Relaxed structures from a DFT study of a vacancy of Mo in free-standing monolayer MoS2 (2H) under 4% biaxial tension

They can include metastable forms and reference structures, such as a clean host or a free molecule. Learned potentials proposed many of the starting structures, and made any amorphous part.

A slab (Mo35S72, charge +2, net moment 2 μB), relaxed in r2SCAN+rVV10:
107
Lattice="19.7951 0 0 -9.8976 17.1431 0 0 0 19" pbc="T T F"
S 6.644 1.913 7.981
S 9.894 1.905 7.978
S 13.142 1.912 7.985
S 3.385 1.954 7.975
S 16.382 1.969 7.959
S -1.703 4.842 7.96
S 4.979 4.797 7.981
S 8.256 4.766 7.98
S 11.533 4.767 7.98
S 14.811 4.804 7.984
S 1.685 4.862 7.955
S -0.005 7.633 7.989
S 6.598 7.616 7.978
S 9.895 7.604 7.98
S 13.193 7.617 7.98
S -3.31 7.654 7.971
S 3.306 7.652 7.973
S 8.227 10.425 7.986
S 11.567 10.424 7.984
S -4.924 10.45 7.971
S -1.646 10.478 7.979
S 1.642 10.478 7.979
S 4.922 10.453 7.972
S -6.557 13.247 7.961
S 9.897 13.201 7.959
S -3.29 13.321 7.989
S -0.003 13.325 7.979
S 3.289 13.327 7.991
S 6.555 13.255 7.965
S -4.845 16.171 7.955
S -1.619 16.18 7.974
S 1.616 16.178 7.972
S 4.859 16.191 7.965
S -0.004 1.825 8.469
S -8.318 16.227 8.469
S 8.328 16.236 8.468
Mo 3.563 0.04 9.501
Mo 16.256 0.092 9.5
Mo 5.004 2.889 9.5
Mo 8.266 2.863 9.5
Mo 11.519 2.866 9.5
Mo 14.781 2.895 9.5
Mo 17.937 3.027 9.5
Mo 1.817 3.066 9.5
Mo -0.009 5.729 9.5
Mo 6.613 5.727 9.5
Mo 9.896 5.713 9.5
Mo 13.174 5.729 9.5
Mo -3.329 5.782 9.5
Mo 3.328 5.772 9.5
Mo 8.242 8.543 9.5
Mo 11.548 8.544 9.5
Mo -4.946 8.573 9.5
Mo -1.66 8.586 9.5
Mo 1.651 8.584 9.5
Mo 4.945 8.573 9.5
Mo -6.555 11.369 9.501
Mo -3.292 11.413 9.5
Mo -0.002 11.427 9.5
Mo 3.287 11.415 9.5
Mo 6.554 11.372 9.501
Mo 9.898 11.352 9.5
Mo 8.21 14.031 9.501
Mo 11.588 14.02 9.501
Mo -4.94 14.27 9.5
Mo -1.638 14.281 9.5
Mo 1.632 14.281 9.5
Mo 4.942 14.281 9.5
Mo -3.235 17.139 9.5
Mo -0.001 17.139 9.5
Mo 3.228 17.133 9.5
S -0.003 1.825 10.533
S -8.318 16.227 10.534
S 8.328 16.237 10.531
S 6.644 1.914 11.019
S 9.894 1.905 11.022
S 13.142 1.912 11.015
S 3.385 1.954 11.026
S 16.382 1.969 11.041
S -1.703 4.842 11.04
S 4.979 4.797 11.019
S 8.256 4.766 11.02
S 11.533 4.767 11.02
S 14.811 4.804 11.017
S 1.685 4.862 11.045
S -0.005 7.633 11.012
S 6.597 7.615 11.022
S 9.895 7.604 11.02
S 13.193 7.617 11.021
S -3.309 7.654 11.029
S 3.306 7.651 11.027
S 8.227 10.425 11.015
S 11.567 10.424 11.017
S -4.924 10.45 11.03
S -1.646 10.478 11.022
S 1.641 10.478 11.022
S 4.921 10.453 11.029
S -6.557 13.247 11.041
S 9.897 13.201 11.042
S -3.29 13.321 11.012
S -0.003 13.325 11.022
S 3.289 13.327 11.009
S 6.555 13.255 11.037
S -4.845 16.171 11.045
S -1.619 16.18 11.027
S 1.616 16.178 11.029
S 4.859 16.191 11.036

A slab (Mo35S72, charge +2), relaxed in r2SCAN+rVV10:
107
Lattice="19.7951 0 0 -9.8976 17.1431 0 0 0 19" pbc="T T F"
S 6.645 1.912 7.989
S 9.897 1.907 7.984
S 13.148 1.913 7.987
S 3.402 1.968 7.967
S 16.393 1.969 7.964
S -1.691 4.841 7.974
S 1.691 4.838 7.974
S 4.977 4.802 7.99
S 8.256 4.768 7.984
S 11.537 4.769 7.984
S 14.818 4.802 7.989
S 0 7.629 7.999
S 6.598 7.619 7.983
S 9.897 7.608 7.982
S 13.196 7.619 7.983
S -3.304 7.653 7.977
S 3.303 7.652 7.977
S 8.227 10.431 7.983
S 11.567 10.432 7.983
S -4.921 10.455 7.973
S -1.643 10.479 7.983
S 1.642 10.479 7.983
S 4.921 10.454 7.973
S 9.898 13.214 7.955
S -6.553 13.259 7.963
S -3.29 13.329 7.992
S -0.001 13.327 7.982
S 3.288 13.329 7.99
S 6.552 13.257 7.961
S -4.86 16.192 7.967
S -1.618 16.18 7.975
S 1.617 16.18 7.974
S 4.858 16.193 7.963
S -0.003 1.811 8.484
S -8.326 16.24 8.467
S 8.325 16.237 8.461
Mo 3.537 0.089 9.503
Mo 16.258 0.089 9.496
Mo 5.006 2.892 9.505
Mo 8.269 2.867 9.502
Mo 11.525 2.867 9.501
Mo 14.788 2.892 9.502
Mo 1.844 3.018 9.51
Mo 17.951 3.022 9.509
Mo 0 5.726 9.509
Mo 6.616 5.73 9.502
Mo 9.897 5.716 9.501
Mo 13.178 5.731 9.501
Mo -3.326 5.78 9.505
Mo 3.324 5.78 9.505
Mo 8.244 8.55 9.498
Mo 11.55 8.55 9.499
Mo -4.943 8.577 9.501
Mo -1.655 8.587 9.504
Mo 1.654 8.587 9.504
Mo 4.942 8.576 9.501
Mo -6.555 11.376 9.497
Mo -3.289 11.419 9.5
Mo 0 11.43 9.501
Mo 3.289 11.419 9.499
Mo 6.554 11.376 9.496
Mo 9.897 11.363 9.495
Mo 8.206 14.038 9.493
Mo 11.588 14.038 9.495
Mo -4.94 14.282 9.499
Mo -1.635 14.284 9.5
Mo 1.635 14.283 9.499
Mo 4.94 14.282 9.495
Mo -3.231 17.133 9.502
Mo 0 17.137 9.501
Mo 3.23 17.134 9.499
S 0.001 1.816 10.545
S -8.331 16.238 10.528
S 8.327 16.238 10.522
S 6.648 1.911 11.017
S 9.898 1.907 11.019
S 13.147 1.911 11.015
S 3.406 1.964 11.045
S 16.39 1.963 11.041
S -1.696 4.843 11.042
S 1.694 4.841 11.042
S 4.979 4.803 11.018
S 8.258 4.769 11.019
S 11.537 4.769 11.018
S 14.815 4.802 11.016
S 0 7.634 11.013
S 6.599 7.621 11.018
S 9.897 7.61 11.016
S 13.194 7.621 11.018
S -3.307 7.655 11.029
S 3.305 7.655 11.029
S 8.229 10.434 11.01
S 11.565 10.434 11.01
S -4.924 10.457 11.025
S -1.644 10.483 11.02
S 1.644 10.483 11.019
S 4.922 10.458 11.024
S 9.896 13.214 11.033
S -6.555 13.259 11.031
S -3.291 13.329 11.007
S 0 13.328 11.018
S 3.291 13.33 11.005
S 6.554 13.26 11.028
S -4.86 16.189 11.036
S -1.617 16.179 11.027
S 1.617 16.179 11.025
S 4.861 16.19 11.031

A slab (Mo35S72, charge +2, net moment 2 μB), relaxed in r2SCAN+rVV10:
107
Lattice="19.7951 0 0 -9.8976 17.1431 0 0 0 19" pbc="T T F"
S 3.364 1.914 7.983
S 6.635 1.913 7.981
S 9.897 1.911 7.981
S 13.159 1.913 7.981
S 16.43 1.914 7.983
S -1.684 4.828 7.961
S 1.683 4.828 7.962
S 4.972 4.785 7.986
S 8.256 4.773 7.982
S 11.538 4.773 7.982
S 14.822 4.785 7.986
S -3.311 7.644 7.976
S -0.001 7.625 7.989
S 3.31 7.644 7.976
S 6.606 7.627 7.981
S 9.897 7.626 7.982
S 13.188 7.627 7.981
S -4.936 10.463 7.977
S -1.645 10.47 7.979
S 1.644 10.47 7.979
S 4.934 10.463 7.977
S 8.247 10.471 7.982
S 11.547 10.471 7.982
S -6.531 13.278 7.968
S -3.268 13.314 7.978
S -0.001 13.32 7.979
S 3.267 13.314 7.978
S 6.531 13.278 7.968
S 9.897 13.337 7.994
S -4.84 16.165 7.968
S -1.618 16.181 7.975
S 1.617 16.181 7.975
S 4.838 16.165 7.968
S -8.112 16.145 8.132
S 8.111 16.146 8.132
S -0.001 1.702 8.477
Mo 6.664 -0.002 9.5
Mo 9.897 -0.001 9.499
Mo 13.13 -0.002 9.5
Mo 4.993 2.871 9.5
Mo 8.263 2.869 9.499
Mo 11.531 2.869 9.499
Mo 14.801 2.871 9.5
Mo 1.797 3.008 9.501
Mo 17.997 3.009 9.5
Mo -0.001 5.719 9.5
Mo 6.613 5.731 9.499
Mo 9.897 5.725 9.499
Mo 13.181 5.731 9.499
Mo -3.324 5.76 9.5
Mo 3.323 5.76 9.5
Mo -1.656 8.578 9.499
Mo 1.655 8.578 9.499
Mo 4.952 8.574 9.499
Mo 8.25 8.576 9.499
Mo 11.544 8.575 9.5
Mo 14.842 8.574 9.499
Mo -6.576 11.397 9.5
Mo -3.287 11.416 9.499
Mo -0.001 11.419 9.499
Mo 3.286 11.416 9.499
Mo 6.575 11.397 9.5
Mo 9.897 11.42 9.5
Mo -8.141 14.184 9.501
Mo 8.14 14.184 9.501
Mo -4.897 14.262 9.5
Mo -1.632 14.277 9.499
Mo 1.631 14.277 9.499
Mo 4.896 14.262 9.5
Mo -6.419 17.119 9.501
Mo 6.418 17.119 9.5
S -0.001 1.702 10.525
S -8.112 16.146 10.87
S 8.111 16.145 10.869
S 3.364 1.914 11.018
S 6.635 1.913 11.018
S 9.897 1.911 11.017
S 13.159 1.913 11.018
S 16.43 1.914 11.017
S -1.684 4.829 11.039
S 1.683 4.829 11.039
S 4.972 4.785 11.014
S 8.256 4.773 11.016
S 11.538 4.773 11.016
S 14.822 4.785 11.013
S -3.311 7.644 11.023
S -0.001 7.625 11.01
S 3.31 7.644 11.023
S 6.606 7.627 11.018
S 9.897 7.625 11.017
S 13.188 7.627 11.018
S -4.935 10.462 11.022
S -1.645 10.47 11.02
S 1.644 10.47 11.02
S 4.934 10.462 11.021
S 8.247 10.471 11.018
S 11.547 10.471 11.018
S -6.531 13.277 11.033
S -3.268 13.314 11.021
S -0.001 13.32 11.02
S 3.267 13.314 11.021
S 6.529 13.277 11.032
S 9.897 13.336 11.008
S -4.839 16.165 11.032
S -1.618 16.181 11.024
S 1.617 16.181 11.024
S 4.838 16.165 11.032

A slab (Mo35S72, charge +2, net moment 4 μB), relaxed in r2SCAN+rVV10:
107
Lattice="19.7951 0 0 -9.8976 17.1431 0 0 0 19" pbc="T T F"
S 3.364 1.915 7.983
S 6.634 1.913 7.982
S 9.896 1.911 7.981
S 13.158 1.912 7.982
S 16.429 1.915 7.982
S -1.685 4.828 7.96
S 1.682 4.828 7.96
S 4.971 4.785 7.986
S 8.255 4.774 7.983
S 11.537 4.774 7.983
S 14.821 4.785 7.986
S -3.312 7.643 7.976
S -0.001 7.624 7.989
S 3.309 7.643 7.976
S 6.605 7.627 7.982
S 9.896 7.626 7.983
S 13.187 7.627 7.982
S -4.936 10.462 7.978
S -1.646 10.469 7.979
S 1.643 10.469 7.979
S 4.933 10.462 7.978
S 8.246 10.472 7.983
S 11.546 10.472 7.983
S -6.531 13.278 7.97
S -3.268 13.313 7.979
S -0.001 13.319 7.979
S 3.266 13.314 7.979
S 6.529 13.279 7.97
S 9.896 13.337 7.995
S -4.84 16.165 7.967
S -1.619 16.181 7.975
S 1.616 16.181 7.975
S 4.837 16.165 7.967
S -8.111 16.146 8.132
S 8.109 16.147 8.132
S -0.002 1.707 8.476
Mo 9.896 0 9.5
Mo 4.994 2.872 9.5
Mo 8.262 2.868 9.5
Mo 11.53 2.868 9.5
Mo 14.799 2.872 9.5
Mo 1.798 3.009 9.5
Mo 17.994 3.01 9.5
Mo -0.001 5.719 9.5
Mo 6.612 5.73 9.5
Mo 9.896 5.725 9.5
Mo 13.18 5.73 9.5
Mo -3.323 5.76 9.5
Mo 3.32 5.76 9.5
Mo -1.658 8.576 9.5
Mo 1.655 8.576 9.5
Mo 4.951 8.574 9.5
Mo 8.248 8.576 9.5
Mo 11.544 8.576 9.5
Mo 14.841 8.574 9.5
Mo -6.577 11.396 9.501
Mo -3.287 11.415 9.5
Mo -0.001 11.419 9.5
Mo 3.284 11.415 9.5
Mo 6.574 11.396 9.5
Mo 9.896 11.422 9.501
Mo -8.143 14.186 9.5
Mo 8.14 14.186 9.502
Mo -4.896 14.263 9.5
Mo -1.633 14.276 9.5
Mo 1.63 14.276 9.5
Mo 4.894 14.263 9.501
Mo -6.419 17.119 9.501
Mo -3.235 17.141 9.5
Mo 3.232 17.141 9.5
Mo 6.416 17.119 9.5
S -0.002 1.706 10.524
S -8.111 16.147 10.87
S 8.108 16.146 10.871
S 3.364 1.915 11.018
S 6.635 1.913 11.018
S 9.896 1.911 11.018
S 13.158 1.913 11.018
S 16.428 1.915 11.018
S -1.685 4.828 11.04
S 1.682 4.828 11.04
S 4.971 4.785 11.014
S 8.255 4.774 11.017
S 11.537 4.774 11.017
S 14.821 4.785 11.014
S -3.312 7.643 11.024
S -0.001 7.624 11.011
S 3.309 7.643 11.024
S 6.605 7.627 11.018
S 9.896 7.626 11.017
S 13.187 7.627 11.018
S -4.936 10.462 11.022
S -1.646 10.469 11.021
S 1.643 10.469 11.021
S 4.933 10.462 11.022
S 8.246 10.471 11.018
S 11.546 10.471 11.018
S -6.532 13.278 11.031
S -3.268 13.313 11.021
S -0.002 13.319 11.021
S 3.265 13.313 11.021
S 6.528 13.278 11.031
S 9.896 13.337 11.007
S -4.839 16.165 11.034
S -1.619 16.181 11.024
S 1.616 16.181 11.025
S 4.836 16.165 11.034

A slab (Mo35S72), relaxed in r2SCAN+rVV10:
107
Lattice="19.7951 0 0 -9.8976 17.1431 0 0 0 19" pbc="T T F"
S 6.658 1.914 7.987
S 9.914 1.906 7.981
S 13.176 1.899 7.978
S 16.455 1.898 7.984
S 3.411 1.97 7.958
S -1.677 4.829 7.968
S 1.697 4.833 7.961
S 4.985 4.81 7.987
S 8.27 4.775 7.98
S 11.551 4.766 7.982
S 14.834 4.772 7.989
S -3.307 7.644 7.974
S -0.001 7.627 7.988
S 6.607 7.633 7.98
S 9.903 7.621 7.981
S 13.196 7.619 7.98
S 3.305 7.655 7.97
S -4.931 10.458 7.974
S -1.654 10.474 7.977
S 1.631 10.473 7.977
S 4.919 10.463 7.975
S 8.232 10.462 7.977
S 11.549 10.462 7.987
S -6.554 13.277 7.967
S -3.292 13.33 7.988
S -0.013 13.32 7.977
S 3.253 13.307 7.97
S 6.518 13.27 7.98
S 9.87 13.302 7.983
S 8.054 16.08 7.99
S -4.864 16.198 7.96
S -1.616 16.179 7.97
S 1.623 16.173 7.975
S 4.853 16.154 7.981
S 0.014 1.765 8.473
S -8.362 16.274 8.472
Mo 3.527 0.097 9.5
Mo 14.819 2.849 9.5
Mo 5.018 2.898 9.5
Mo 8.284 2.871 9.5
Mo 11.551 2.859 9.5
Mo 1.847 3.007 9.5
Mo 17.984 3 9.5
Mo 0.011 5.723 9.5
Mo 6.628 5.739 9.5
Mo 9.908 5.721 9.5
Mo 13.192 5.722 9.5
Mo -3.315 5.761 9.5
Mo 3.322 5.782 9.5
Mo -4.947 8.573 9.5
Mo -1.658 8.581 9.5
Mo 1.651 8.582 9.5
Mo 4.943 8.579 9.5
Mo 8.251 8.575 9.499
Mo 11.551 8.565 9.499
Mo -6.566 11.392 9.499
Mo -3.295 11.418 9.5
Mo -0.013 11.422 9.5
Mo 3.27 11.417 9.499
Mo 6.559 11.383 9.499
Mo 9.876 11.41 9.499
Mo 11.59 14.076 9.498
Mo 4.876 14.244 9.499
Mo 8.139 14.244 9.499
Mo -4.936 14.292 9.5
Mo -1.64 14.283 9.5
Mo 1.625 14.267 9.5
Mo -3.23 17.13 9.5
Mo 0.003 17.135 9.5
Mo 3.24 17.133 9.5
Mo 6.507 17.071 9.499
S 0.014 1.766 10.528
S -8.362 16.273 10.527
S 6.657 1.913 11.014
S 9.914 1.906 11.019
S 13.177 1.899 11.022
S 16.455 1.897 11.016
S 3.411 1.969 11.042
S -1.677 4.829 11.032
S 1.697 4.833 11.04
S 4.985 4.81 11.013
S 8.27 4.775 11.02
S 11.551 4.766 11.019
S 14.834 4.772 11.012
S -3.307 7.644 11.026
S 0 7.628 11.013
S 6.607 7.634 11.019
S 9.903 7.622 11.018
S 13.195 7.619 11.02
S 3.306 7.655 11.03
S -4.932 10.459 11.026
S -1.654 10.475 11.023
S 1.631 10.473 11.023
S 4.919 10.463 11.024
S 8.232 10.463 11.021
S 11.549 10.462 11.011
S -6.555 13.277 11.031
S -3.293 13.33 11.012
S -0.012 13.32 11.023
S 3.254 13.308 11.028
S 6.518 13.27 11.017
S 9.87 13.303 11.014
S 8.054 16.079 11.007
S -4.864 16.197 11.039
S -1.616 16.179 11.03
S 1.623 16.172 11.024
S 4.854 16.154 11.017

A slab (Mo35S72, net moment 2 μB), relaxed in r2SCAN+rVV10:
107
Lattice="19.7951 0 0 -9.8976 17.1431 0 0 0 19" pbc="T T F"
S 7.969 16.111 7.938
S 3.34 1.876 8.019
S 6.623 1.915 7.985
S 9.896 1.914 7.982
S 13.163 1.912 7.977
S 16.448 1.9 7.961
S -1.673 4.822 7.957
S 1.678 4.811 7.97
S 4.967 4.774 7.992
S 8.256 4.779 7.982
S 11.539 4.78 7.981
S 14.825 4.784 7.981
S -3.311 7.642 7.977
S 0 7.623 7.987
S 3.308 7.634 7.974
S 6.61 7.633 7.977
S 9.902 7.641 7.982
S 13.186 7.64 7.985
S -4.933 10.465 7.988
S -1.644 10.464 7.979
S 1.638 10.461 7.973
S 4.929 10.46 7.966
S 8.262 10.5 7.974
S 11.544 10.504 7.991
S -6.505 13.271 7.994
S -3.255 13.304 7.979
S -0.002 13.311 7.976
S 3.248 13.302 7.964
S 6.524 13.296 7.971
S 9.89 13.423 8.013
S -8.032 16.064 7.992
S -4.85 16.159 7.994
S -1.616 16.176 7.975
S 1.612 16.177 7.973
S 4.803 16.152 7.964
S 0.011 1.645 8.474
Mo 6.46 17.077 9.442
Mo 4.981 2.862 9.513
Mo 8.26 2.872 9.501
Mo 11.535 2.872 9.499
Mo 14.814 2.862 9.487
Mo 1.771 2.987 9.514
Mo 18.025 2.987 9.487
Mo 0 5.718 9.5
Mo 6.612 5.734 9.5
Mo 9.898 5.735 9.5
Mo 13.183 5.734 9.499
Mo -3.318 5.751 9.496
Mo 3.318 5.751 9.504
Mo -4.949 8.575 9.506
Mo -1.654 8.573 9.501
Mo 1.654 8.573 9.498
Mo 4.949 8.575 9.493
Mo 8.254 8.595 9.495
Mo 11.542 8.595 9.505
Mo -6.571 11.401 9.517
Mo -3.276 11.411 9.508
Mo 0 11.411 9.5
Mo 3.277 11.411 9.492
Mo 6.571 11.401 9.483
Mo 9.898 11.473 9.5
Mo -4.865 14.249 9.513
Mo 4.866 14.249 9.488
Mo -8.109 14.29 9.476
Mo -1.626 14.267 9.502
Mo 1.626 14.267 9.498
Mo 8.109 14.29 9.525
Mo -3.226 17.14 9.5
Mo 0 17.139 9.5
Mo 3.226 17.14 9.5
Mo -6.46 17.077 9.558
S -0.01 1.644 10.526
S 3.347 1.9 11.039
S 6.633 1.912 11.023
S 9.899 1.914 11.018
S 13.172 1.915 11.015
S 16.456 1.876 10.981
S -1.677 4.811 11.03
S 1.673 4.822 11.043
S 4.971 4.784 11.019
S 8.257 4.78 11.019
S 11.54 4.779 11.018
S 14.829 4.774 11.007
S -3.307 7.634 11.025
S 0.001 7.623 11.013
S 3.311 7.642 11.022
S 6.609 7.639 11.014
S 9.894 7.641 11.018
S 13.185 7.633 11.022
S -4.928 10.46 11.033
S -1.638 10.461 11.027
S 1.645 10.464 11.021
S 4.934 10.465 11.011
S 8.252 10.504 11.009
S 11.533 10.5 11.026
S -6.524 13.296 11.029
S -3.248 13.302 11.036
S 0.003 13.311 11.024
S 3.256 13.304 11.021
S 6.505 13.27 11.007
S 9.905 13.423 10.987
S 8.032 16.064 11.008
S -4.802 16.152 11.036
S -1.611 16.177 11.027
S 1.616 16.176 11.025
S 4.85 16.16 11.006
S -7.969 16.111 11.062

A slab (Mo35S72), relaxed in r2SCAN+rVV10:
107
Lattice="19.7951 0 0 -9.8976 17.1431 0 0 0 19" pbc="T T F"
S -1.686 4.801 7.939
S 1.681 4.8 7.94
S 3.347 1.911 7.976
S 6.629 1.909 7.984
S 9.895 1.912 7.986
S 13.16 1.909 7.984
S 16.442 1.912 7.975
S 4.972 4.781 7.984
S 8.255 4.78 7.983
S 11.534 4.78 7.982
S 14.818 4.781 7.983
S -3.314 7.637 7.966
S -0.003 7.605 7.974
S 3.309 7.636 7.966
S 6.61 7.64 7.98
S 9.895 7.643 7.983
S 13.179 7.64 7.98
S -4.937 10.468 7.975
S -1.645 10.459 7.969
S 1.639 10.459 7.969
S 4.932 10.468 7.975
S 8.256 10.508 7.987
S 11.534 10.508 7.987
S -6.54 13.305 7.997
S -3.261 13.306 7.971
S -0.003 13.309 7.974
S 3.255 13.306 7.971
S 6.535 13.305 7.996
S 9.895 13.428 8.046
S -8.034 16.133 7.998
S 8.029 16.134 7.998
S -4.833 16.159 7.983
S -1.618 16.174 7.977
S 1.612 16.174 7.976
S 4.828 16.159 7.982
S -0.003 1.684 8.356
Mo 4.976 2.863 9.499
Mo 8.257 2.872 9.503
Mo 11.533 2.872 9.503
Mo 14.813 2.863 9.498
Mo 1.775 2.968 9.478
Mo 18.015 2.968 9.478
Mo -3.317 5.747 9.487
Mo -0.003 5.687 9.477
Mo 3.312 5.747 9.488
Mo 6.612 5.738 9.498
Mo 9.895 5.736 9.502
Mo 13.178 5.738 9.498
Mo -4.95 8.575 9.495
Mo -1.657 8.563 9.489
Mo 1.651 8.563 9.489
Mo 4.945 8.575 9.495
Mo 8.251 8.598 9.502
Mo 11.539 8.598 9.502
Mo -6.575 11.406 9.501
Mo -3.28 11.411 9.496
Mo -0.003 11.405 9.493
Mo 3.274 11.411 9.495
Mo 6.57 11.406 9.5
Mo 9.895 11.473 9.515
Mo -8.135 14.305 9.543
Mo -4.874 14.253 9.505
Mo -1.63 14.264 9.499
Mo 1.625 14.264 9.499
Mo 4.868 14.253 9.504
Mo 8.129 14.305 9.543
Mo -6.485 17.084 9.491
Mo -3.23 17.138 9.504
Mo -0.003 17.136 9.503
Mo 3.224 17.138 9.503
Mo 6.48 17.084 9.49
S -0.003 1.518 10.384
S 3.327 1.904 11.001
S 6.625 1.911 11.021
S 9.895 1.912 11.021
S 13.165 1.911 11.02
S 16.462 1.904 11
S -1.673 4.791 11.014
S 1.667 4.791 11.015
S 4.964 4.784 11.007
S 8.252 4.782 11.02
S 11.537 4.782 11.02
S 14.826 4.784 11.006
S -3.307 7.633 11.014
S -0.003 7.595 10.996
S 3.302 7.633 11.015
S 6.605 7.639 11.017
S 9.895 7.642 11.02
S 13.185 7.639 11.017
S -4.931 10.463 11.019
S -1.642 10.453 11.015
S 1.637 10.453 11.015
S 4.926 10.463 11.019
S 8.247 10.501 11.023
S 11.542 10.501 11.024
S -6.515 13.284 11.027
S -3.256 13.301 11.028
S -0.003 13.303 11.02
S 3.25 13.301 11.028
S 6.509 13.284 11.026
S 9.895 13.404 11.025
S -4.841 16.163 11.022
S -1.618 16.171 11.028
S 1.613 16.171 11.027
S 4.836 16.163 11.021
S -8.001 16.094 11.061
S 7.996 16.095 11.06

A slab (Mo35S72, net moment 4 μB), relaxed in r2SCAN+rVV10:
107
Lattice="19.7951 0 0 -9.8976 17.1431 0 0 0 19" pbc="T T F"
S 3.345 1.899 7.99
S 6.63 1.912 7.98
S 9.905 1.908 7.979
S 13.183 1.906 7.979
S 16.479 1.871 7.999
S -1.674 4.846 7.952
S 1.676 4.845 7.956
S 4.969 4.782 7.984
S 8.259 4.771 7.981
S 11.547 4.767 7.981
S 14.837 4.769 7.986
S -3.311 7.645 7.974
S -0.002 7.641 7.985
S 3.308 7.647 7.975
S 6.607 7.627 7.98
S 9.9 7.623 7.98
S 13.192 7.622 7.98
S -4.935 10.46 7.974
S -1.649 10.473 7.974
S 1.636 10.472 7.975
S 4.927 10.461 7.975
S 8.246 10.475 7.98
S 11.546 10.475 7.982
S -6.534 13.278 7.963
S -3.269 13.311 7.975
S -0.007 13.318 7.974
S 3.253 13.304 7.97
S 6.521 13.273 7.98
S 9.882 13.355 7.995
S 4.841 16.146 7.977
S 8.023 16.074 7.961
S -4.849 16.156 7.963
S -1.622 16.18 7.974
S 1.618 16.176 7.974
S -8.145 16.148 8.122
S 0.001 1.692 8.48
Mo 4.984 2.868 9.498
Mo 8.266 2.864 9.498
Mo 11.545 2.861 9.498
Mo 14.829 2.852 9.499
Mo 1.771 3.034 9.5
Mo 18.035 3.037 9.501
Mo 0 5.74 9.5
Mo 6.613 5.728 9.499
Mo 9.903 5.721 9.499
Mo 13.192 5.721 9.499
Mo -3.316 5.76 9.499
Mo 3.32 5.762 9.499
Mo -4.951 8.575 9.499
Mo -1.658 8.584 9.499
Mo 1.652 8.584 9.499
Mo 4.948 8.576 9.499
Mo 8.252 8.576 9.499
Mo 11.546 8.573 9.498
Mo -6.572 11.397 9.497
Mo -3.289 11.414 9.498
Mo -0.007 11.42 9.499
Mo 3.275 11.413 9.499
Mo 6.566 11.39 9.498
Mo 9.892 11.433 9.497
Mo -8.152 14.18 9.495
Mo 4.873 14.242 9.498
Mo 8.137 14.247 9.495
Mo -4.899 14.258 9.497
Mo -1.635 14.274 9.498
Mo 1.624 14.268 9.498
Mo 6.488 17.043 9.501
Mo -6.431 17.095 9.497
Mo -3.244 17.138 9.498
Mo -0.001 17.139 9.498
Mo 3.239 17.133 9.498
S 0.002 1.702 10.534
S -8.148 16.151 10.866
S 3.346 1.897 11.006
S 6.63 1.912 11.016
S 9.905 1.908 11.018
S 13.183 1.905 11.018
S 16.477 1.871 11.001
S -1.674 4.848 11.048
S 1.676 4.846 11.044
S 4.97 4.782 11.014
S 8.259 4.77 11.017
S 11.547 4.767 11.017
S 14.837 4.769 11.013
S -3.311 7.645 11.024
S -0.002 7.641 11.013
S 3.309 7.647 11.024
S 6.607 7.628 11.017
S 9.9 7.624 11.017
S 13.191 7.622 11.018
S -4.936 10.461 11.023
S -1.649 10.473 11.023
S 1.636 10.472 11.023
S 4.927 10.462 11.023
S 8.247 10.476 11.016
S 11.545 10.476 11.013
S -6.535 13.279 11.03
S -3.27 13.311 11.021
S -0.007 13.318 11.023
S 3.253 13.304 11.026
S 6.524 13.275 11.016
S 9.882 13.357 10.997
S 4.839 16.145 11.02
S 8.022 16.077 11.034
S -4.849 16.155 11.032
S -1.623 16.18 11.022
S 1.618 16.176 11.022
